Relaxed structures: SrY2Sn9

In SrY2Sn9, one Y atom in 4 was replaced by Sc or Hf. All runs used one cell of 24 atoms, in which the atoms and the lattice relaxed.

SrY2Sn9 (P4/mmm), relaxed in PBEsol:
{"group": "P4/mmm", "cell": {"a": 4.725, "c": 13.837}, "sites": [["Sn", "1c", 0.5, 0.5, 0], ["Sn", "2e", 0, 0.5, 0.5], ["Sn", "2h", 0.5, 0.5, 0.3376], ["Sn", "4i", 0, 0.5, 0.1739], ["Sr", "1a", 0, 0, 0], ["Y", "2g", 0, 0, 0.3393]]}

SrY2Sn9 (P4/mmm), relaxed in r2SCAN+SOC:
{"group": "P4/mmm", "cell": {"a": 4.776, "c": 14.018}, "sites": [["Sn", "1c", 0.5, 0.5, 0], ["Sn", "2e", 0, 0.5, 0.5], ["Sn", "2h", 0.5, 0.5, 0.3379], ["Sn", "4i", 0, 0.5, 0.1744], ["Sr", "1a", 0, 0, 0], ["Y", "2g", 0, 0, 0.3393]]}

Sc substituting for Y in SrY2Sn9 (P4/mmm), 1 in 4, relaxed in r2SCAN:
{"group": "I4mm", "cell": {"a": 6.743, "c": 27.875}, "sites": [["Sc", "2a", 0, 0, 0.8303], ["Sn", "4b", 0, 0.5, 0.1699], ["Sn", "4b", 0, 0.5, 0.3313], ["Sn", "4b", 0, 0.5, 0.4996], ["Sn", "8c", 0.2433, 0.2433, 0.7518], ["Sn", "8c", 0.2437, 0.2437, 0.911], ["Sn", "8c", 0.2487, 0.2487, 0.087], ["Sr", "2a", 0, 0, 0.0003], ["Sr", "2a", 0, 0, 0.4978], ["Y", "2a", 0, 0, 0.1726], ["Y", "2a", 0, 0, 0.33], ["Y", "2a", 0, 0, 0.6679]]}

Sc substituting for Y in SrY2Sn9 (P4/mmm), 1 in 4, relaxed in PBEsol:
{"group": "I4mm", "cell": {"a": 6.67, "c": 27.527}, "sites": [["Sc", "2a", 0, 0, 0.8305], ["Sn", "4b", 0, 0.5, 0.1696], ["Sn", "4b", 0, 0.5, 0.3314], ["Sn", "4b", 0, 0.5, 0.4991], ["Sn", "8c", 0.2447, 0.2447, 0.7517], ["Sn", "8c", 0.2452, 0.2452, 0.9115], ["Sn", "8c", 0.2493, 0.2493, 0.0868], ["Sr", "2a", 0, 0, 0.0002], ["Sr", "2a", 0, 0, 0.4983], ["Y", "2a", 0, 0, 0.1719], ["Y", "2a", 0, 0, 0.3302], ["Y", "2a", 0, 0, 0.6686]]}

Hf substituting for Y in SrY2Sn9 (P4/mmm), 1 in 4, relaxed in r2SCAN (doubtful: the cells may differ in a second way, such as a distortion that only some of them made, so their differences needn't come from the stated change):
{"group": "I4mm", "cell": {"a": 6.726, "c": 28.383}, "sites": [["Hf", "2a", 0, 0, 0.8191], ["Sn", "4b", 0, 0.5, 0.0144], ["Sn", "4b", 0, 0.5, 0.1739], ["Sn", "4b", 0, 0.5, 0.3318], ["Sn", "8c", 0.2324, 0.2324, 0.9058], ["Sn", "8c", 0.2477, 0.2477, 0.7509], ["Sn", "8c", 0.2496, 0.2496, 0.5883], ["Sr", "2a", 0, 0, 0.4912], ["Sr", "2a", 0, 0, 0.9985], ["Y", "2a", 0, 0, 0.1722], ["Y", "2a", 0, 0, 0.3298], ["Y", "2a", 0, 0, 0.669]]}

Hf substituting for Y in SrY2Sn9 (P4/mmm), 1 in 4, relaxed in PBEsol (doubtful: this method may have relaxed the cell to another structure than the given one):
{"group": "I4mm", "cell": {"a": 6.676, "c": 27.419}, "sites": [["Hf", "2a", 0, 0, 0.8295], ["Sn", "4b", 0, 0.5, 0.1698], ["Sn", "4b", 0, 0.5, 0.3317], ["Sn", "4b", 0, 0.5, 0.4995], ["Sn", "8c", 0.2426, 0.2426, 0.9107], ["Sn", "8c", 0.2436, 0.2436, 0.7523], ["Sn", "8c", 0.2492, 0.2492, 0.0869], ["Sr", "2a", 0, 0, 0.0003], ["Sr", "2a", 0, 0, 0.497], ["Y", "2a", 0, 0, 0.1729], ["Y", "2a", 0, 0, 0.3303], ["Y", "2a", 0, 0, 0.6686]]}

Hf substituting for Y in SrY2Sn9 (P4/mmm), 1 in 4, relaxed in r2SCAN+SOC (doubtful: the cells may differ in a second way, such as a distortion that only some of them made, so their differences needn't come from the stated change):
{"group": "I4mm", "cell": {"a": 6.727, "c": 28.362}, "sites": [["Hf", "2a", 0, 0, 0.8194], ["Sn", "4b", 0, 0.5, 0.0144], ["Sn", "4b", 0, 0.5, 0.174], ["Sn", "4b", 0, 0.5, 0.3317], ["Sn", "8c", 0.2324, 0.2324, 0.9058], ["Sn", "8c", 0.2474, 0.2474, 0.7509], ["Sn", "8c", 0.2495, 0.2495, 0.5883], ["Sr", "2a", 0, 0, 0.4911], ["Sr", "2a", 0, 0, 0.9985], ["Y", "2a", 0, 0, 0.1723], ["Y", "2a", 0, 0, 0.3296], ["Y", "2a", 0, 0, 0.6689]]}
